Relaxed surfaces of La2NaHf2Al3O12 (I41/acd)

Miller indices refer to the conventional cell with roughly a = 12.7 Å, c = 12.7 Å. A slab's termination, or an adsorbate's site, needn't be the most stable one. Unless it was free, the lattice is the bulk crystal's, which may come from another functional.

A (110) slab (24 Al, 16 Hf, 16 La, 8 Na and 96 O atoms), relaxed in r2SCAN with the first 84 atoms held:
160
Lattice="11.001 0 0 -3.6385 10.3818 0 0 0 33.4331" pbc="T T F"
O 4.239 0.114 12.153
O -2.377 10.268 12.153
O -1.354 4.287 12.307
O 3.216 6.095 12.307
Na 8.251 0 12.725
Al -0.91 2.595 12.725
Na 0.931 5.191 12.725
Al 2.772 7.786 12.725
O 0.834 2.735 13.144
O 1.028 7.647 13.144
O 6.816 3.748 13.298
O 6.047 6.634 13.298
Al 4.566 0.662 13.824
Al -2.704 9.719 13.824
O 3.572 2.148 13.874
La 4.55 4.575 13.904
La 8.313 5.807 13.904
O -1.71 8.234 13.874
O 9.101 1.922 14.067
O 3.762 8.46 14.067
O 6.25 0.987 14.235
O 6.613 9.394 14.235
O 2.366 4.605 14.928
O -0.504 5.777 14.928
O 1.315 0.586 15.009
Hf 1.841 2.595 14.969
Hf 7.341 2.595 14.969
Hf 0.021 7.786 14.969
Hf 5.522 7.786 14.969
O 0.547 9.796 15.009
O 8.432 4.204 15.702
O 4.431 6.178 15.702
O 5.582 3.269 15.871
O 7.281 7.113 15.871
La 10.133 0.616 16.033
La 2.73 9.766 16.033
O 0.11 3.043 16.063
Al -0.885 4.529 16.114
Al 2.747 5.853 16.114
O 1.752 7.339 16.063
O 7.866 1.443 16.64
O 4.997 8.939 16.64
O 2.847 2.456 16.794
O -0.985 7.926 16.794
Na 2.75 0 17.212
Al 4.591 2.595 17.212
Na 6.431 5.191 17.212
Al -2.729 7.786 17.212
O 5.036 0.904 17.63
O -3.174 9.478 17.63
O -0.558 5.077 17.784
O 2.42 5.305 17.784
Al 8.275 1.933 18.31
Al 4.588 8.449 18.31
O 10.006 1.486 18.361
La 0.972 3.211 18.391
La 0.89 7.171 18.391
O 2.857 8.896 18.361
O 4.899 3.753 18.553
O 7.964 6.629 18.553
O 8.025 3.63 18.721
O 4.838 6.752 18.721
O 1.722 1.16 19.415
O 0.14 9.222 19.415
Hf 0 0 19.455
Hf 5.5 0 19.455
O 7.223 1.16 19.496
Hf -1.819 5.191 19.455
Hf 3.681 5.191 19.455
O 5.64 9.222 19.496
O 2.524 3.63 20.189
O -0.662 6.752 20.189
O -0.602 3.753 20.357
O 2.464 6.629 20.357
La 6.473 3.211 20.52
La 6.39 7.171 20.52
O 4.506 1.486 20.55
Al 2.775 1.933 20.6
Al -0.913 8.449 20.6
O -2.644 8.896 20.55
O 4.942 5.077 21.126
O 7.921 5.305 21.126
O 10.536 0.904 21.28
O 2.327 9.478 21.28
O 6.455 2.75 7.943
O 6.408 7.632 7.943
Na 6.431 5.191 8.334
Na 2.75 0 8.543
Al 4.943 2.713 8.677
O 4.183 4.223 8.749
O 8.679 6.159 8.749
Al 7.92 7.669 8.677
O 9.644 0.088 8.935
O 3.219 10.294 8.935
La 8.205 1.926 9.148
La 4.658 8.456 9.148
O -0.862 3.699 9.288
O 2.724 6.683 9.288
O 4.241 1.369 9.507
O -2.379 9.013 9.507
O 1.199 1.534 9.684
Al 0.676 3.171 9.734
Al 1.186 7.211 9.734
O 0.663 8.848 9.684
Hf 10.876 0.015 10.445
O 7.476 4.046 10.43
Hf 9.175 5.148 10.416
Hf 3.688 5.234 10.416
O 5.387 6.336 10.43
Hf 1.986 10.367 10.445
O 1.905 4.035 10.562
O -0.043 6.347 10.562
O 6.678 1.587 11.16
O 6.185 8.795 11.16
O 9.857 1.52 11.354
O 3.006 8.862 11.354
O 4.692 3.681 11.545
O 8.171 6.701 11.545
La 2.755 1.949 11.574
Al 6.449 3.267 11.616
Al 6.414 7.115 11.616
La -0.893 8.433 11.574
Na 8.251 0 21.394
Al -0.826 2.592 21.683
Al 2.688 7.79 21.683
Na 0.931 5.191 21.756
O 8.389 2.387 22.116
O 4.474 7.994 22.116
O 2.318 1.46 22.233
O -0.456 8.922 22.233
Al 4.613 4.551 22.834
Al 8.25 5.83 22.834
O 5.694 3.11 22.906
O 7.169 7.272 22.906
La 4.521 0.651 22.993
La -2.659 9.731 22.993
O 0 3.279 23.075
O 1.862 7.103 23.075
O 2.935 4.267 23.189
O -1.073 6.115 23.189
Hf 7.478 2.624 23.815
Hf 5.385 7.758 23.815
Hf 1.958 2.604 24.025
O 7.91 4.569 24.032
O 4.953 5.813 24.032
Hf -0.096 7.778 24.025
O 6.853 0.669 24.144
O 6.01 9.713 24.144
O 3.587 1.785 24.633
O -1.725 8.597 24.633
O 0.652 1.103 24.675
O 1.21 9.279 24.675
Al 9.991 0.88 24.806
Al 2.872 9.502 24.806
La -0.744 4.499 25.004
La 2.606 5.882 25.004
O 8.971 2.193 25.187
O 3.892 8.188 25.187
O 1.435 3.922 25.462
O 0.427 6.46 25.462

A (110) slab (24 Al, 16 Hf, 16 La, 8 Na and 96 O atoms), relaxed in r2SCAN with the first 88 atoms held:
160
Lattice="11.001 0 0 -3.6385 10.3818 0 0 0 33.5871" pbc="T T F"
O 1.315 0.586 12.347
Hf 1.841 2.595 12.307
Hf 7.341 2.595 12.307
O 2.366 4.605 12.266
O -0.504 5.777 12.266
Hf 0.021 7.786 12.307
Hf 5.522 7.786 12.307
O 0.547 9.796 12.347
O 8.432 4.204 13.041
O 4.431 6.178 13.041
O 5.582 3.269 13.209
O 7.281 7.113 13.209
La 10.133 0.616 13.371
O 0.11 3.043 13.401
O 1.752 7.339 13.401
La 2.73 9.766 13.371
Al -0.885 4.529 13.452
Al 2.747 5.853 13.452
O 7.866 1.443 13.978
O 4.997 8.939 13.978
O 2.847 2.456 14.132
O -0.985 7.926 14.132
Na 2.75 0 14.55
Al 4.591 2.595 14.55
Na 6.431 5.191 14.55
Al -2.729 7.786 14.55
O 5.036 0.904 14.969
O -3.174 9.478 14.969
O -0.558 5.077 15.123
O 2.42 5.305 15.123
Al 8.275 1.933 15.648
Al 4.588 8.449 15.648
O 10.006 1.486 15.699
La 0.972 3.211 15.729
La 0.89 7.171 15.729
O 2.857 8.896 15.699
O 4.899 3.753 15.891
O 7.964 6.629 15.891
O 8.025 3.63 16.06
O 4.838 6.752 16.06
Hf 0 0 16.794
Hf 5.5 0 16.794
O 1.722 1.16 16.753
O 7.223 1.16 16.834
Hf -1.819 5.191 16.794
Hf 3.681 5.191 16.794
O 0.14 9.222 16.753
O 5.64 9.222 16.834
O 2.524 3.63 17.527
O -0.662 6.752 17.527
O -0.602 3.753 17.696
O 2.464 6.629 17.696
O 4.506 1.486 17.888
Al 2.775 1.933 17.939
La 6.473 3.211 17.858
La 6.39 7.171 17.858
Al -0.913 8.449 17.939
O -2.644 8.896 17.888
O 4.942 5.077 18.464
O 7.921 5.305 18.464
O 10.536 0.904 18.618
O 2.327 9.478 18.618
Na 8.251 0 19.037
Al -0.91 2.595 19.037
Na 0.931 5.191 19.037
Al 2.772 7.786 19.037
O 8.348 2.456 19.455
O 4.515 7.926 19.455
O 2.365 1.443 19.609
O -0.504 8.939 19.609
Al 4.615 4.529 20.135
Al 8.248 5.853 20.135
La 4.632 0.616 20.216
O 5.61 3.043 20.186
O 7.253 7.339 20.186
La -2.77 9.766 20.216
O 0.081 3.269 20.378
O 1.781 7.113 20.378
O 2.931 4.204 20.546
O -1.069 6.178 20.546
O 6.816 0.586 21.24
O 6.047 9.796 21.24
Hf 1.841 2.595 21.28
Hf 7.341 2.595 21.28
O 7.866 4.605 21.321
O 4.997 5.777 21.321
Hf 0.021 7.786 21.28
Hf 5.522 7.786 21.28
O -0.76 6.349 7.373
O 1.266 4.022 7.971
Hf -0.58 4.455 7.962
O 6.717 8.561 8.209
Hf 2.192 10.128 8.163
O 9.872 2.481 8.432
La -1.8 8.072 8.446
O 6.952 1.224 8.487
O 3.137 8.682 8.793
La 2.312 2.159 8.889
O 7.876 6.274 8.911
Na 9.509 0.137 8.966
O 4.685 2.941 9.016
Al 6.406 7.153 9.058
O 4.357 0.007 9.336
O -2.242 10.373 9.459
Al 6.208 2.375 9.609
O -1.025 4.606 9.881
O 3.335 6.057 9.888
Al -0.933 2.817 10.161
Al 2.829 7.67 10.257
Na 1.117 5.316 10.452
O 0.796 2.771 10.559
O 6.929 3.678 10.579
O 5.929 6.651 10.637
O 1.117 7.61 10.616
La 4.487 4.582 11.012
O -1.725 8.173 11.046
Al 4.39 0.599 11.06
O 3.378 2.03 11.117
Al -2.637 9.75 11.078
O 6.069 1.242 11.157
La 8.303 5.818 11.225
O 9.092 1.947 11.346
O 3.741 8.551 11.521
O 6.669 9.375 11.519
O -1.759 8.551 22.066
O 1.168 9.375 22.068
O 3.592 1.947 22.241
O 0.569 1.242 22.43
La 2.803 5.818 22.362
Al 9.89 0.599 22.528
O 8.878 2.03 22.47
O 3.776 8.173 22.541
Al 2.864 9.75 22.509
La -1.013 4.582 22.575
O 6.296 2.771 23.028
O 1.428 3.678 23.008
O 0.429 6.651 22.95
O 6.617 7.61 22.971
Na 6.617 5.316 23.135
Al -2.671 7.67 23.33
Al 4.567 2.817 23.426
O 4.476 4.606 23.706
O 8.836 6.057 23.699
Al 0.707 2.375 23.978
O 3.258 10.373 24.128
O 9.858 0.007 24.251
Al 0.906 7.153 24.529
Na 4.009 0.137 24.621
O -0.815 2.941 24.571
La 7.812 2.159 24.698
O 2.376 6.274 24.676
O -2.364 8.682 24.794
O 1.451 1.224 25.1
La 3.7 8.072 25.141
O 4.371 2.481 25.155
O 1.216 8.561 25.378
Hf -3.309 10.128 25.424
O 6.766 4.022 25.616
Hf 4.92 4.455 25.625
O 4.74 6.349 26.214

A (001) slab (24 Al, 16 Hf, 16 La, 8 Na and 96 O atoms), relaxed in r2SCAN with the first 68 atoms held:
160
Lattice="12.6905 0 0 0 12.6905 0 0 0 28.3674" pbc="T T F"
O 1.956 0.407 11.956
O 10.735 5.938 11.956
O 4.39 6.753 11.956
O 8.301 12.283 11.956
O 12.038 1.928 12.124
O 0.653 4.417 12.124
O 6.998 8.274 12.124
O 5.693 10.762 12.124
Hf 0 0 12.593
Hf 6.345 0 12.593
Al 3.173 1.553 12.593
La 9.518 1.667 12.593
La 3.173 4.678 12.593
Al 9.518 4.792 12.593
Hf 0 6.345 12.593
Hf 6.345 6.345 12.593
Al 3.173 7.898 12.593
La 9.518 8.012 12.593
La 3.173 11.023 12.593
Al 9.518 11.137 12.593
O 6.998 1.928 13.061
O 5.693 4.417 13.061
O 12.038 8.274 13.061
O 0.653 10.762 13.061
O 4.39 0.407 13.229
O 8.301 5.938 13.229
O 1.956 6.753 13.229
O 10.735 12.283 13.229
O 2.625 2.682 13.832
O 10.065 3.663 13.832
O 3.72 9.028 13.832
O 8.97 10.008 13.832
Na 0 3.173 14.184
Al 6.345 3.173 14.184
Al 0 9.518 14.184
Na 6.345 9.518 14.184
O 0.49 0.548 14.536
O 12.2 5.798 14.536
O 5.855 6.893 14.536
O 6.836 12.143 14.536
O 9.11 1.217 15.138
O 3.58 5.128 15.138
O 9.925 7.562 15.138
O 2.765 11.473 15.138
O 5.101 2.52 15.306
O 7.59 3.825 15.306
O 1.244 8.865 15.306
O 11.446 10.17 15.306
Al 1.619 0 15.775
La 4.84 0 15.775
Al 7.965 0 15.775
La 11.185 0 15.775
Hf 3.173 3.173 15.775
Hf 9.518 3.173 15.775
La 1.506 6.345 15.775
Al 4.726 6.345 15.775
La 7.851 6.345 15.775
Al 11.071 6.345 15.775
Hf 3.173 9.518 15.775
Hf 9.518 9.518 15.775
O 11.446 2.52 16.243
O 1.244 3.825 16.243
O 7.59 8.865 16.243
O 5.101 10.17 16.243
O 2.765 1.217 16.411
O 9.925 5.128 16.411
O 3.58 7.562 16.411
O 9.11 11.473 16.411
O 6.791 5.704 8.02
Na 6.176 9.98 8.057
O 12.165 0.556 8.232
O 0.553 5.807 8.199
O 5.864 12.142 8.198
Al 6.585 3.996 8.294
O 7.721 2.776 8.668
O 4.961 3.835 8.786
O 9.822 11.517 8.808
O 3.541 1.172 8.855
O 9.289 5.146 8.858
O 2.842 7.531 8.868
O 1.465 10.324 8.947
La 11.382 6.408 9.129
O 11.225 8.71 9.141
La 1.337 12.655 9.172
La 7.762 0.001 9.284
Al 7.974 6.214 9.291
Al 11.02 0.026 9.382
Al 1.657 6.297 9.401
La 4.802 6.413 9.409
Al 4.723 12.658 9.405
O 8.688 7.762 9.537
Hf 9.576 9.631 9.504
Hf 3.189 2.998 9.559
Hf 9.612 3.304 9.575
Hf 3.042 9.454 9.553
O 5.168 8.829 9.776
O 7.539 10.285 9.87
O 9.847 1.292 9.977
O 1.322 2.547 9.974
O 11.457 3.809 9.962
O 2.857 5.071 10.016
O 3.712 11.357 10.058
O 6.847 5.788 10.633
O 5.866 0.614 10.656
O 0.569 6.875 10.688
O 12.106 12.134 10.688
Na 12.659 9.54 10.799
Al 0.027 3.165 11.014
Al 6.357 9.532 10.981
Na 6.266 3.044 11.163
O 3.836 2.669 11.383
O 8.895 3.675 11.367
O 2.567 9.015 11.396
O 10.04 9.986 11.387
O 6.789 0.395 17.027
O 5.903 5.954 17.025
O 12.181 6.961 16.963
O 0.509 12.073 16.966
Na -0.001 9.509 17.208
Al -0.001 3.175 17.31
Al 6.346 9.519 17.422
Na 6.35 3.169 17.62
O 8.96 2.62 17.693
O 3.728 3.73 17.693
O 10.055 9.008 17.754
O 2.642 10.03 17.754
O 10.745 0.354 18.341
O 0.615 1.982 18.443
O 12.074 4.375 18.436
O 1.945 5.996 18.355
O 5.516 8.361 18.502
O 7.178 10.675 18.503
Hf 0.1 0.08 18.736
Hf 12.593 6.276 18.737
Hf 6.301 6.443 18.932
Hf 6.393 12.594 18.933
Al 9.522 1.524 18.99
Al 3.172 4.824 18.996
La 3.131 8.059 19.045
La 9.564 10.983 19.048
O 8.249 7.263 19.114
O 4.448 11.771 19.118
O 5.506 1.631 19.156
La 3.257 1.792 19.183
La 9.439 4.557 19.181
O 7.189 4.716 19.152
Al 9.9 7.959 19.26
O 0.531 8.078 19.323
Al 2.795 11.079 19.259
O 12.148 10.998 19.38
O 8.306 0.329 19.567
O 4.39 6.019 19.567
O 10.819 6.492 19.595
O 1.879 12.548 19.582
O 10.241 2.64 20.11
O 2.457 3.708 20.117
Al 0 9.526 20.105
Na 0.002 3.178 20.304
O 10.779 9.128 20.332
O 1.914 9.911 20.334

A (100) slab (24 Al, 16 Hf, 16 La, 8 Na and 96 O atoms), relaxed in r2SCAN with the first 60 atoms held:
160
Lattice="12.6905 0 0 0 12.7274 0 0 0 28.3305" pbc="T T F"
O 3.663 1.239 12.401
O 9.028 5.125 12.401
O 2.682 7.603 12.401
O 10.008 11.488 12.401
O 7.562 2.546 12.541
O 5.128 3.818 12.541
O 11.473 8.909 12.541
O 1.217 10.182 12.541
La 1.667 0 12.948
Al 4.792 0 12.948
La 8.012 0 12.948
Al 11.137 0 12.948
Hf 3.173 3.182 12.948
Hf 9.518 3.182 12.948
Al 1.553 6.364 12.948
La 4.678 6.364 12.948
Al 7.898 6.364 12.948
La 11.023 6.364 12.948
Hf 3.173 9.546 12.948
Hf 9.518 9.546 12.948
O 1.217 2.546 13.356
O 11.473 3.818 13.356
O 5.128 8.909 13.356
O 7.562 10.182 13.356
O 10.008 1.239 13.496
O 2.682 5.125 13.496
O 9.028 7.603 13.496
O 3.663 11.488 13.496
O 5.938 0.636 14.165
O 6.753 5.727 14.165
O 0.407 7 14.165
O 12.283 12.091 14.165
Al 0 3.182 14.501
Al 6.345 9.546 14.501
La 6.345 3.182 14.615
La 0 9.546 14.615
O 3.825 2.713 14.877
O 8.865 3.65 14.877
O 2.52 9.077 14.877
O 10.17 10.014 14.877
O 1.928 0.468 15.468
O 10.762 5.895 15.468
O 4.417 6.832 15.468
O 8.274 12.259 15.468
O 12.143 1.943 15.631
O 0.548 4.421 15.631
O 6.893 8.306 15.631
O 5.798 10.785 15.631
Hf 0 0 16.121
Hf 6.345 0 16.121
Al 3.173 1.591 16.121
Na 9.518 1.591 16.121
Na 3.173 4.773 16.121
Al 9.518 4.773 16.121
Hf 0 6.364 16.121
Hf 6.345 6.364 16.121
Al 3.173 7.955 16.121
Na 9.518 7.955 16.121
Na 3.173 11.137 16.121
Al 9.518 11.137 16.121
O 6.169 5.364 7.872
O 0.177 11.728 7.872
La 6.564 3.273 8.167
La 12.472 9.636 8.167
O 2.968 3.752 8.448
O 3.378 10.116 8.448
O 8.57 2.545 8.578
O 10.465 8.909 8.578
Al 1.322 3.376 8.71
Al 5.023 9.74 8.71
O 12.682 4.417 9.162
O 6.354 10.78 9.162
O 0.859 1.833 9.285
O 5.487 8.197 9.285
O 10.783 0.577 9.36
O 2.027 6.186 9.362
O 8.253 6.941 9.36
O 4.318 12.55 9.362
Hf 6.378 6.297 9.571
Hf 12.658 12.661 9.571
Al 9.419 1.575 9.765
Al 3.147 4.906 9.828
Al 9.617 7.939 9.765
Al 3.198 11.27 9.828
Na 9.263 4.809 9.938
Hf 0.158 6.341 9.947
Na 9.773 11.173 9.938
Hf 6.188 12.705 9.947
Na 3.271 1.654 9.97
Na 3.074 8.018 9.97
O 5.798 2.005 10.176
O 0.547 8.368 10.176
O 6.966 4.41 10.268
O 12.07 10.774 10.268
O 8.189 0.361 10.398
O 10.846 6.725 10.398
O 4.505 5.775 10.478
O 1.84 12.139 10.478
O 10.09 2.772 10.999
O 2.454 3.692 11.024
O 8.946 9.136 10.999
O 3.891 10.056 11.024
La 12.528 2.978 11.269
La 6.508 9.342 11.269
Al 6.355 3.209 11.366
Al 12.681 9.572 11.366
O 12.3 0.644 11.765
O 0.407 5.704 11.775
O 6.736 7.008 11.765
O 5.938 12.068 11.775
O 6.878 1.961 16.614
O 5.795 4.441 16.642
O 12.157 8.325 16.614
O 0.55 10.805 16.642
O 4.373 0.44 16.8
O 8.3 5.923 16.811
O 1.972 6.804 16.8
O 10.735 12.286 16.811
O 2.507 2.688 17.338
O 10.123 3.601 17.307
O 3.838 9.052 17.338
O 8.913 9.965 17.307
Al 6.341 3.184 17.823
La 12.663 3.256 17.809
Al 0.004 9.548 17.823
La 6.372 9.62 17.809
O 12.196 5.707 18.043
O 6.84 12.071 18.043
O 0.417 0.641 18.114
O 5.929 7.004 18.114
O 5.076 2.524 18.829
O 1.269 8.887 18.829
O 8.926 1.145 18.947
O 7.581 3.876 18.869
O 10.109 7.509 18.947
O 11.454 10.239 18.869
Al 1.813 0.333 19.033
Al 4.532 6.697 19.033
Hf 9.489 3.125 19.093
Hf 3.193 3.235 19.102
Hf 9.547 9.488 19.093
Hf 3.152 9.599 19.102
O 3.895 5.156 19.169
La 8.071 6.306 19.208
O 2.45 11.519 19.169
La 10.964 12.669 19.208
O 1.421 4.07 19.44
O 4.925 10.433 19.44
La 4.892 0.097 19.505
O 11.263 2.266 19.486
Al 11.169 6.191 19.457
La 1.453 6.461 19.505
O 7.773 8.63 19.486
Al 7.866 12.555 19.457
O 9.941 4.97 19.862
O 9.095 11.334 19.862
O 2.715 1.438 19.961
O 3.63 7.802 19.961
O 6.7 0.265 20.621
O 12.335 6.629 20.621

A (101) slab (24 Al, 16 Hf, 16 La, 8 Na and 96 O atoms), relaxed in r2SCAN with the first 94 atoms held:
160
Lattice="11.001 0 0 3.6812 10.3668 0 0 0 34.3481" pbc="T T F"
O 9.973 1.635 12.122
O 2.814 3.477 12.067
O 1.71 0.708 12.265
O 11.098 4.552 12.313
O 7.239 0.429 12.364
Al 4.545 3.209 12.429
O 5.597 4.622 12.354
Al 8.229 1.927 12.453
Na 4.57 7.11 12.453
La 11.952 8.439 12.51
O 2.284 6.295 13.026
O 14.136 9.311 13.048
O 8.07 10.182 13.089
O 8.315 5.372 13.163
Al 2.704 0.008 13.576
La 11.848 2.639 13.576
Al 10.046 5.192 13.576
La 8.188 7.822 13.576
O 10.455 6.883 13.988
O 7.921 2.508 14.126
O 4.795 2.716 14.104
O 6.004 8.724 14.063
La 6.347 4.482 14.642
Na 6.389 0.627 14.699
Al 2.729 5.811 14.699
Al 13.754 9.712 14.723
O 10.296 3.986 14.839
O 4.472 6.243 14.788
O 12.07 9.193 14.798
O 2.377 1.18 14.887
O 2.421 4.07 15.03
O 10.4 1.065 15.085
O 7.21 6.581 15.662
O 9.22 8.871 15.691
Hf 3.639 2.569 15.823
Hf 9.139 2.569 15.823
Hf 5.479 7.752 15.823
Hf 10.98 7.752 15.823
O 12.739 6.634 15.954
O 3.748 8.924 15.983
O 4.856 1.068 16.615
O 7.878 4.073 16.56
O 7.982 1.152 16.807
O 4.9 3.958 16.758
O 9.889 6.312 16.847
Na 11.889 4.511 16.946
Al 8.205 5.793 16.922
O 6.486 9.262 16.857
Al 8.229 9.694 16.946
La 0.93 0.656 17.003
O 2.482 2.423 17.542
O 10.357 2.63 17.519
O 4.954 6.781 17.582
O 11.504 8.622 17.657
La 6.43 2.499 18.069
Al 4.573 5.13 18.069
La 2.77 7.683 18.069
Al 11.914 10.313 18.069
O 13.645 10.133 18.482
O 2.889 5.323 18.556
O 7.824 6.194 18.597
O 8.674 9.21 18.62
La 10.007 7.066 19.135
Al 2.732 1.929 19.216
Al 10.049 3.211 19.193
Na 6.389 8.395 19.193
O 1.68 0.516 19.291
O 7.18 0.586 19.332
O 11.039 4.71 19.281
O 5.567 4.43 19.38
O 8.305 3.504 19.523
O 4.463 1.661 19.578
O 12.274 7.177 20.155
O 4.103 8.304 20.185
Hf 7.298 5.153 20.316
Hf 12.799 5.153 20.316
Hf 9.139 10.337 20.316
Hf 14.639 10.337 20.316
O 10.493 2.002 20.447
O 2.323 3.13 20.477
O 6.292 6.803 21.109
O 10.134 8.645 21.054
O 9.029 5.877 21.251
O 7.417 9.721 21.3
O 12.917 9.791 21.34
Na 8.208 1.912 21.439
O 3.557 5.597 21.351
Al 4.548 7.095 21.439
Al 11.865 8.377 21.416
La 4.589 3.24 21.496
O 5.923 1.097 22.012
O 6.773 4.112 22.035
O 0.952 0.174 22.15
O 11.708 4.983 22.075
O 4.225 6.395 7.871
O 4.243 3.396 8.632
O 8.545 1.764 8.689
Al 4.526 5.094 8.996
La 2.987 7.642 9.034
La 6.417 2.65 9.121
Al 8.261 0.352 9.544
O 6.554 0.159 9.594
O 6.221 4.967 9.552
O 0.576 1.053 9.703
O 12.32 3.928 9.809
La 2.581 2.093 9.867
Na 10.138 3.133 9.899
O 9 5.653 10.192
O 7.407 9.853 10.232
O 3.513 5.811 10.316
O 12.957 9.592 10.334
O 11.809 6.86 10.449
O 4.644 8.656 10.488
Al 10.085 6.868 10.551
Al 6.352 8.575 10.61
O 4.945 1.997 11.159
O 7.733 3.117 11.204
Hf 7.312 5.143 11.246
Hf 5.428 0.03 11.308
Hf 11.022 0.091 11.29
Hf 1.825 5.105 11.294
O 6.848 7.216 11.528
O 9.66 8.281 11.485
La 11.807 2.593 22.475
Al 10.033 5.227 22.547
Al 6.356 10.338 22.519
La 8.27 7.802 22.621
O 3.07 1.665 22.994
O 9.64 3.541 22.995
O 12.072 7.815 23.05
O 4.228 7.613 23.157
Na 2.506 5.946 23.536
Al 6.349 0.588 23.686
Al 6.387 4.593 23.716
La 13.531 9.593 23.797
O 8.045 1.163 23.862
O 4.712 3.998 23.902
O 9.665 6.259 23.901
O 9.748 9.23 23.899
O 6.684 9.252 23.874
O 6.693 6.311 24.004
O 1.835 3.624 24.577
O 10.794 1.503 24.695
Hf 3.652 2.433 24.742
Hf 9.02 2.729 24.661
Hf 5.529 7.912 24.764
O 5.246 1.322 24.868
O 7.439 3.887 24.947
Hf 11.003 7.805 24.948
Al 11.659 4.542 25.457
O 12.091 6.158 25.519
O 12.268 9.135 25.515
O 4.374 9.421 25.503
Al 1.036 0.712 25.612
Na 8.275 9.645 25.918
O 10.121 3.94 25.952
O 2.54 1.345 26.055
La 8.21 6.025 26.099
O 9.52 7.72 26.303
O 6.461 7.436 26.402
